Relaxed structures: P6/mmm SrPd5(0001) on I4/mcm V5Si3(101)

4 cells of SrPd5(0001) on 2 of V5Si3(101), with [1-100] along [010]; the film is strained by +0.1% and −3.0% in the plane and +1.4% along its normal. The learned potential PET-MAD placed the film on the substrate, for up to three pairs of terminations. DFT then relaxed up to 6 Å on each side of the interface, with the rest of the substrate held and the rest of the film rigid, and the same atoms of each slab alone.

The interface (60 Pd, 36 Si, 12 Sr and 60 V atoms), relaxed in r2SCAN+rVV10:
168
Lattice="-6.2237 6.9644 0 -7.7932 -6.9644 0 0 0 38.4" pbc="T T F"
Si -11.258 0.454 7.235
Si -4.25 0.454 7.235
Si -10.499 -3.182 7.36
Si -9.714 3.783 7.36
V -7.453 -6.593 7.487
V -9.26 -0.981 7.532
V -2.252 -0.981 7.532
V -6.668 0.372 7.487
V -5.781 -4.259 7.775
Si -7.049 -2.11 7.821
V -4.996 2.705 7.775
Si -6.264 4.855 7.821
V -9.212 1.423 8.245
V -2.204 1.423 8.245
V -11.825 -1.503 8.725
V -4.817 -1.503 8.725
Si -7.818 -4.881 9.264
Si -7.033 2.083 9.264
V -9.019 -2.71 9.441
V -8.235 4.254 9.441
V -7.37 -0.326 9.508
Si -10.443 3.171 9.546
Si -3.435 3.171 9.546
V -6.585 6.638 9.508
V -11.821 1.065 9.696
V -4.813 1.065 9.696
Si -9.872 -0.467 9.956
Si -2.864 -0.467 9.956
V -6.503 -3.03 10.26
V -5.719 3.934 10.26
V -9.023 1.644 10.937
V -2.015 1.644 10.937
Si -12.698 -0.913 11.268
Si -5.69 -0.913 11.268
V -10.727 -2.385 11.541
V -3.719 -2.385 11.541
Si -5.043 -4.495 11.648
V -8.144 -1.033 11.643
Si -4.259 2.469 11.648
V -7.359 5.931 11.643
V -7.304 -5.591 11.76
V -6.519 1.374 11.76
Si -8.548 -3.457 11.98
Si -7.764 3.507 11.98
V -10.727 0.125 12.368
V -3.719 0.125 12.368
V -6.374 -2.881 12.992
V -5.59 4.083 12.992
Si -8.551 0.702 13.376
Si -1.542 0.702 13.376
V -9.799 2.85 13.608
V -2.795 2.843 13.605
V -8.953 -1.729 13.725
Si -5.038 1.726 13.739
Si -12.045 1.75 13.73
V -8.155 5.232 13.733
V -13.384 -0.364 13.821
V -6.378 -0.379 13.822
Si -11.418 -1.852 14.104
Si -4.392 -1.839 14.103
V -8.062 -4.401 14.423
V -7.288 2.555 14.43
V -10.594 0.25 15.072
V -3.599 0.248 15.183
Si -7.269 -2.313 15.457
Si -6.467 4.648 15.465
V -5.292 -3.799 15.714
V -4.506 3.128 15.698
Si -6.636 -5.915 15.823
V -9.738 -2.406 15.849
Si -5.881 1.017 15.826
V -1.053 -0.028 15.944
V -8.949 4.515 15.853
V -8.093 -0.047 15.953
Si -2.275 2.166 16.006
Si -9.314 2.109 16.068
V -5.34 -1.275 16.596
V -12.306 -1.231 16.644
V -7.936 -4.244 17.125
V -7.176 2.655 17.124
Si -10.07 -0.652 17.515
Si -3.22 -0.812 17.624
V -11.321 1.436 17.678
V -4.358 1.447 17.684
V -10.499 -3.242 17.931
V -7.177 5.276 17.935
Si -7.429 -6.532 18.028
Si -6.675 0.297 18.019
V -9.687 3.657 17.985
V -7.983 -1.847 18.065
Si -5.212 3.749 18.122
Si -5.969 -3.221 18.247
V -1.948 1.129 18.215
V -8.834 1.354 18.475
V -12.075 -1.065 19.092
V -5.177 -1.118 19.378
Pd -6.036 1.809 19.741
Pd -6.541 -5.194 19.845
Pd -8.947 -4.216 19.904
Pd -2.589 -1.88 19.929
Pd -9.778 -1.749 19.954
Pd -3.798 3.254 20.148
Pd -4.598 -3.54 20.228
Pd -7.619 -0.315 20.213
Pd -0.708 0.019 20.18
Pd -3.547 0.58 20.153
Pd -10.357 0.735 20.235
Pd -6.211 4.442 20.233
Pd -5.911 0.31 22.147
Pd -4.109 -1.814 22.191
Pd -7.977 -5.413 22.291
Pd -10.019 -3.19 22.285
Pd -9.252 -0.433 22.335
Pd -11.409 1.904 22.335
Pd -5.349 3.012 22.322
Pd -7.498 5.442 22.342
Sr -8.34 2.527 22.428
Sr -7.045 -2.586 22.487
Sr -12.255 -0.97 22.643
Sr -3.09 0.942 22.976
Pd -4.578 -3.49 24.473
Pd -5.182 -0.902 24.547
Pd -7.68 -0.023 24.475
Pd -6.365 4.293 24.549
Pd -6.521 -5.232 24.594
Pd -9.011 -4.326 24.59
Pd -9.644 -1.755 24.587
Pd -2.653 -1.764 24.581
Pd -0.651 -0.032 24.556
Pd -10.207 0.865 24.559
Pd -5.757 1.697 24.581
Pd -3.807 3.481 24.552
Sr -7.115 -2.636 26.727
Sr -12.175 -0.895 26.727
Sr -3.218 0.846 26.727
Sr -8.278 2.587 26.727
Pd -8.023 -5.539 26.783
Pd -10.102 -3.215 26.783
Pd -4.127 -2.057 26.783
Pd -9.187 -0.316 26.783
Pd -6.205 0.267 26.783
Pd -11.265 2.008 26.783
Pd -5.29 3.167 26.783
Pd -7.369 5.49 26.783
Pd -6.531 -5.249 28.986
Pd -9.062 -4.377 28.992
Pd -4.583 -3.506 28.985
Pd -9.643 -1.765 28.985
Pd -2.635 -1.767 28.986
Pd -5.166 -0.894 28.992
Pd -7.695 -0.026 28.986
Pd -0.686 -0.024 28.985
Pd -10.226 0.847 28.992
Pd -5.747 1.717 28.985
Pd -3.798 3.456 28.986
Pd -6.329 4.329 28.992
Sr -7.115 -2.632 30.948
Sr -12.175 -0.891 30.948
Sr -3.218 0.85 30.948
Sr -8.278 2.591 30.948
Pd -8.005 -5.556 31.226
Pd -10.12 -3.189 31.227
Pd -4.108 -2.074 31.226
Pd -9.169 -0.332 31.226
Pd -6.223 0.293 31.227
Pd -11.283 2.034 31.227
Pd -5.272 3.15 31.226
Pd -7.387 5.516 31.227

The strained slab of P6/mmm SrPd5(0001) alone (60 Pd and 12 Sr atoms), relaxed in r2SCAN+rVV10:
72
Lattice="-6.2237 6.9644 0 -7.7932 -6.9644 0 0 0 25.6" pbc="T T F"
Pd -6.561 -5.267 7.295
Pd -9.088 -4.389 7.339
Pd -4.618 -3.521 7.296
Pd -9.678 -1.779 7.295
Pd -2.664 -1.785 7.295
Pd -5.192 -0.907 7.339
Pd -7.724 -0.045 7.295
Pd -0.721 -0.038 7.295
Pd -10.252 0.834 7.339
Pd -5.782 1.703 7.295
Pd -3.827 3.437 7.295
Pd -6.355 4.316 7.339
Sr -7.143 -2.652 9.356
Sr -12.204 -0.911 9.354
Sr -3.246 0.83 9.352
Sr -8.307 2.572 9.355
Pd -8.039 -5.572 9.513
Pd -10.144 -3.214 9.513
Pd -4.142 -2.089 9.513
Pd -9.202 -0.348 9.513
Pd -6.247 0.268 9.513
Pd -11.308 2.009 9.513
Pd -5.305 3.134 9.513
Pd -7.411 5.491 9.513
Pd -6.562 -5.264 11.695
Pd -9.092 -4.393 11.674
Pd -4.614 -3.522 11.696
Pd -9.674 -1.781 11.695
Pd -2.665 -1.782 11.695
Pd -5.195 -0.911 11.674
Pd -7.725 -0.041 11.695
Pd -0.717 -0.04 11.695
Pd -10.255 0.83 11.674
Pd -5.778 1.701 11.695
Pd -3.829 3.441 11.695
Pd -6.358 4.313 11.674
Sr -7.144 -2.653 13.84
Sr -12.204 -0.912 13.84
Sr -3.247 0.829 13.84
Sr -8.307 2.57 13.84
Pd -8.052 -5.556 13.897
Pd -10.131 -3.232 13.896
Pd -4.156 -2.074 13.897
Pd -9.216 -0.332 13.897
Pd -6.234 0.25 13.896
Pd -11.294 1.991 13.896
Pd -5.319 3.15 13.897
Pd -7.398 5.473 13.896
Pd -6.56 -5.266 16.099
Pd -9.091 -4.393 16.105
Pd -4.612 -3.523 16.098
Pd -9.672 -1.782 16.098
Pd -2.664 -1.784 16.099
Pd -5.195 -0.911 16.105
Pd -7.724 -0.042 16.099
Pd -0.715 -0.041 16.098
Pd -10.255 0.83 16.105
Pd -5.776 1.7 16.098
Pd -3.827 3.44 16.099
Pd -6.358 4.312 16.105
Sr -7.144 -2.649 18.061
Sr -12.204 -0.908 18.061
Sr -3.247 0.833 18.061
Sr -8.307 2.574 18.061
Pd -8.034 -5.572 18.34
Pd -10.149 -3.206 18.34
Pd -4.137 -2.09 18.34
Pd -9.198 -0.349 18.34
Pd -6.252 0.276 18.34
Pd -11.312 2.017 18.34
Pd -5.301 3.133 18.34
Pd -7.416 5.5 18.34

The interface (60 Pd, 36 Si, 12 Sr and 60 V atoms), relaxed in r2SCAN+rVV10:
168
Lattice="-6.2237 6.9644 0 -7.7932 -6.9644 0 0 0 38.4" pbc="T T F"
V -8.282 -4.001 7.213
V -7.497 2.963 7.213
Si -10.568 -3.152 7.405
Si -3.56 -3.152 7.405
Si -11.204 0.444 7.409
Si -4.196 0.444 7.409
V -7.421 -6.434 7.589
V -6.636 0.53 7.589
V -9.227 -1.072 7.67
V -2.218 -1.072 7.67
Si -6.976 -2.038 7.846
Si -6.191 4.926 7.846
V -5.834 -4.268 7.946
V -5.049 2.697 7.946
V -9.174 1.509 8.365
V -2.166 1.509 8.365
V -11.8 -1.522 8.876
V -4.791 -1.522 8.876
Si -7.813 -4.914 9.489
V -9.02 -2.743 9.505
Si -7.028 2.05 9.489
V -8.235 4.221 9.505
V -7.376 -0.348 9.616
V -6.592 6.616 9.616
Si -10.44 3.165 9.686
Si -3.432 3.165 9.686
V -11.817 1.045 9.868
V -4.808 1.045 9.868
Si -9.859 -0.47 10.074
Si -2.85 -0.47 10.074
V -6.49 -3.02 10.376
V -5.706 3.944 10.376
V -9.028 1.638 11.086
V -2.019 1.638 11.086
Si -12.705 -0.916 11.402
Si -5.696 -0.916 11.402
V -10.728 -2.381 11.678
V -3.72 -2.381 11.678
Si -5.046 -4.487 11.785
V -8.146 -1.03 11.772
Si -4.261 2.477 11.785
V -7.361 5.934 11.772
V -7.307 -5.597 11.911
V -6.522 1.367 11.911
Si -8.551 -3.459 12.118
Si -7.766 3.506 12.118
V -10.727 0.125 12.502
V -3.719 0.125 12.502
V -6.374 -2.881 13.126
V -5.59 4.083 13.126
Si -8.563 0.674 13.55
Si -1.547 0.678 13.551
V -9.801 2.835 13.751
V -2.781 2.833 13.758
V -8.938 -1.75 13.866
V -1.951 -1.744 13.859
Si -12.055 1.748 13.887
Si -5.036 1.739 13.872
V -13.371 -0.373 13.964
V -6.367 -0.374 13.962
Si -4.394 -1.853 14.24
Si -11.39 -1.847 14.226
V -8.076 -4.418 14.591
V -7.282 2.549 14.559
V -10.606 0.264 15.241
V -3.592 0.256 15.238
Si -7.276 -2.319 15.607
Si -6.474 4.661 15.557
V -4.484 3.156 15.829
V -5.292 -3.785 15.862
Si -6.654 -5.926 16.002
V -9.73 -2.466 15.99
V -2.734 -2.413 16.021
Si -5.832 1.037 15.972
V -8.042 -0.026 16.102
V -1.055 -0.032 16.156
Si -9.31 2.157 16.205
Si -2.289 2.11 16.265
V -12.302 -1.274 16.687
V -5.345 -1.265 16.679
V -7.135 2.68 17.194
V -7.917 -4.286 17.343
Si -10.113 -0.71 17.571
Si -3.211 -0.672 17.707
V -11.339 1.503 17.823
V -4.345 1.571 17.881
V -7.274 5.183 18
V -10.551 -3.224 18.096
V -7.971 -1.683 18.125
Si -6.578 0.472 18.197
V -9.639 3.718 18.175
Si -5.251 3.857 18.242
Si -13.506 0.198 18.28
Si -5.88 -3.157 18.371
V -1.718 1.121 18.54
V -8.905 1.179 18.478
Pd -5.056 -0.838 19.436
Pd -11.355 -0.532 19.569
Pd -7.669 3.089 19.836
Pd -6.812 -5.129 19.905
Pd -9.236 -3.834 20.075
Pd -2.526 -1.389 20.058
Pd -10.363 2.199 20.179
Pd -4.121 3.687 20.248
Pd -6.049 5.606 20.151
Pd -7.013 -2.425 20.303
Pd -7.555 0.268 20.325
Pd -3.377 1.165 20.298
Pd -11.716 0.857 22.176
Pd -8.734 1.657 22.235
Pd -3.721 -0.381 22.337
Pd -7.741 4.395 22.255
Pd -7.584 -3.872 22.365
Pd -6.425 -0.9 22.37
Pd -2.712 2.737 22.386
Pd -4.706 5.08 22.378
Sr -9.524 -1.336 22.477
Sr -0.727 0.342 22.611
Sr -5.712 2.081 22.573
Sr -4.561 -3.171 22.72
Pd -7.648 0.346 24.519
Pd -10.17 1.207 24.52
Pd -6.481 -4.904 24.578
Pd -9.024 -4.011 24.615
Pd -7.084 -2.278 24.578
Pd -2.572 -1.405 24.575
Pd -12.108 -0.511 24.583
Pd -5.116 -0.534 24.63
Pd -3.186 1.209 24.558
Pd -8.209 2.955 24.559
Pd -3.751 3.839 24.604
Pd -6.275 4.705 24.554
Sr -4.534 -3.142 26.74
Sr -9.594 -1.4 26.74
Sr -0.637 0.341 26.74
Sr -5.697 2.082 26.74
Pd -7.521 -3.72 26.796
Pd -6.606 -0.821 26.797
Pd -3.624 -0.238 26.796
Pd -11.666 0.92 26.797
Pd -8.684 1.503 26.796
Pd -2.709 2.661 26.797
Pd -7.769 4.402 26.797
Pd -4.788 4.985 26.796
Pd -6.481 -4.882 29.005
Pd -9.01 -4.013 28.999
Pd -7.062 -2.27 28.998
Pd -2.585 -1.4 29.005
Pd -12.122 -0.529 28.998
Pd -5.114 -0.531 28.999
Pd -7.645 0.341 29.005
Pd -10.174 1.21 28.999
Pd -3.166 1.212 28.998
Pd -8.226 2.953 28.998
Pd -3.748 3.824 29.005
Pd -6.277 4.692 28.999
Sr -4.534 -3.137 30.961
Sr -9.594 -1.396 30.961
Sr -0.637 0.345 30.961
Sr -5.697 2.086 30.961
Pd -7.539 -3.694 31.24
Pd -6.588 -0.838 31.239
Pd -3.642 -0.212 31.24
Pd -11.648 0.903 31.239
Pd -8.702 1.529 31.24
Pd -2.691 2.645 31.239
Pd -7.751 4.386 31.239
Pd -4.806 5.011 31.24

The interface (60 Pd, 36 Si, 12 Sr and 60 V atoms), relaxed in r2SCAN+rVV10:
168
Lattice="-6.2237 6.9644 0 -7.7932 -6.9644 0 0 0 38.4" pbc="T T F"
V -12.106 -1.633 7.035
V -5.097 -1.633 7.035
V -8.19 -4.049 7.576
V -7.405 2.916 7.576
Si -11.193 0.532 7.683
Si -4.185 0.532 7.683
Si -10.498 -3.228 7.806
Si -9.714 3.736 7.806
V -7.388 -6.491 8.033
V -6.604 0.473 8.033
V -9.318 -1.037 8.107
V -2.31 -1.037 8.107
V -5.819 -4.168 8.34
V -5.034 2.797 8.34
Si -7.077 -2.013 8.404
Si -6.292 4.952 8.404
V -9.167 1.495 8.827
V -2.159 1.495 8.827
V -11.813 -1.503 9.328
V -4.804 -1.503 9.328
Si -7.796 -4.89 9.885
Si -7.011 2.075 9.885
V -9.041 -2.736 9.998
V -8.257 4.229 9.998
V -7.396 -0.313 10.117
V -0.387 -0.313 10.117
Si -10.458 3.169 10.125
Si -3.45 3.169 10.125
V -11.812 1.055 10.277
V -4.803 1.055 10.277
Si -9.867 -0.459 10.545
Si -2.859 -0.459 10.545
V -6.517 -3.021 10.866
V -5.733 3.944 10.866
V -9.02 1.651 11.526
V -2.011 1.651 11.526
Si -12.706 -0.915 11.863
Si -5.698 -0.915 11.863
V -10.73 -2.393 12.135
V -3.721 -2.393 12.135
Si -5.047 -4.51 12.225
V -8.158 -1.028 12.225
V -1.15 -1.028 12.225
Si -4.262 2.455 12.225
V -7.301 -5.592 12.331
V -6.516 1.372 12.331
Si -8.551 -3.459 12.577
Si -7.766 3.506 12.577
V -10.727 0.125 12.961
V -3.719 0.125 12.961
V -6.374 -2.881 13.585
V -5.59 4.083 13.585
Si -8.565 0.685 13.995
Si -1.547 0.715 13.979
V -9.809 2.84 14.195
V -2.808 2.865 14.189
V -8.99 -1.74 14.319
V -1.957 -1.722 14.298
Si -12.05 1.741 14.33
Si -5.038 1.759 14.346
V -6.371 -0.365 14.409
V -13.377 -0.344 14.417
Si -11.438 -1.864 14.742
Si -4.391 -1.845 14.68
V -7.292 2.536 15.042
V -8.065 -4.393 15.052
V -10.605 0.233 15.712
V -3.584 0.25 15.707
Si -6.441 4.686 15.921
Si -7.231 -2.257 15.992
V -5.271 -3.795 16.27
Si -5.862 0.984 16.438
V -4.571 3.143 16.427
V -8.906 4.502 16.424
Si -6.628 -5.92 16.472
V -9.727 -2.424 16.504
V -1.026 -0.031 16.496
V -8.095 -0.04 16.561
Si -9.324 2.103 16.678
Si -2.313 2.131 16.653
V -5.164 -1.288 17.189
V -12.339 -1.239 17.204
V -7.895 -4.197 17.622
V -7.119 2.704 17.636
Si -2.883 -0.685 18.069
Si -10.13 -0.695 18.229
V -4.301 1.391 18.271
V -11.355 1.476 18.346
V -6.877 5.099 18.321
V -7.996 -1.924 18.485
V -10.722 -3.219 18.554
Si -6.608 0.178 18.597
V -9.567 3.811 18.571
Si -5.813 -3.183 18.654
Si -7.354 -6.54 18.842
Pd -8.724 1.251 19.038
Pd -1.811 1.431 19.08
Si -5.296 3.384 19.168
Pd -12.487 -1.534 19.995
Pd -7.431 -4.128 20.183
Pd -3.728 -0.241 20.215
Pd -6.075 -1.509 20.258
Pd -7.721 3.525 20.298
Pd -9.567 -2.363 20.441
Pd -5.998 1.414 20.403
Pd -1.075 -0.729 20.461
Pd -10.578 0.17 20.496
Pd -10.739 2.843 20.528
Pd -2.279 0.539 22.447
Pd -6.198 4.853 22.429
Pd -8.907 -3.837 22.472
Pd -6.089 -3.09 22.471
Pd -11.147 -1.434 22.504
Pd -5.177 -0.161 22.499
Pd -10.035 1.548 22.631
Pd -7.299 2.162 22.578
Sr -4.165 2.718 22.641
Sr -6.904 -6.099 22.715
Sr -8.11 -0.788 22.797
Sr -3.067 -2.413 22.881
Pd -10.039 -2.554 24.735
Pd -5.589 -1.649 24.748
Pd -1.079 -0.776 24.686
Pd -4.999 -4.269 24.751
Pd -7.514 -3.417 24.751
Pd -10.631 0.064 24.761
Pd -3.628 0.097 24.756
Pd -6.142 0.975 24.765
Pd -8.676 1.833 24.846
Pd -1.665 1.812 24.757
Pd -6.729 3.582 24.77
Pd -4.785 5.291 24.755
Sr -6.929 -6.018 26.922
Sr -3.032 -2.536 26.922
Sr -8.093 -0.795 26.922
Sr -4.196 2.687 26.922
Pd -9.001 -3.698 26.979
Pd -6.019 -3.115 26.978
Pd -11.08 -1.374 26.978
Pd -5.105 -0.216 26.979
Pd -2.123 0.367 26.978
Pd -10.165 1.525 26.979
Pd -7.183 2.108 26.978
Pd -6.268 5.008 26.979
Pd -4.98 -4.277 29.187
Pd -7.509 -3.408 29.181
Pd -10.04 -2.536 29.187
Pd -5.561 -1.665 29.18
Pd -1.083 -0.794 29.187
Pd -10.621 0.076 29.18
Pd -3.612 0.074 29.181
Pd -6.144 0.947 29.187
Pd -8.673 1.815 29.181
Pd -1.664 1.817 29.18
Pd -6.724 3.558 29.18
Pd -4.776 5.298 29.181
Sr -6.929 -6.014 31.143
Sr -3.033 -2.532 31.143
Sr -8.093 -0.791 31.143
Sr -4.196 2.691 31.143
Pd -8.983 -3.715 31.422
Pd -6.037 -3.089 31.422
Pd -11.098 -1.348 31.422
Pd -5.086 -0.232 31.422
Pd -2.141 0.393 31.422
Pd -10.146 1.509 31.422
Pd -7.201 2.134 31.422
Pd -6.25 4.991 31.422
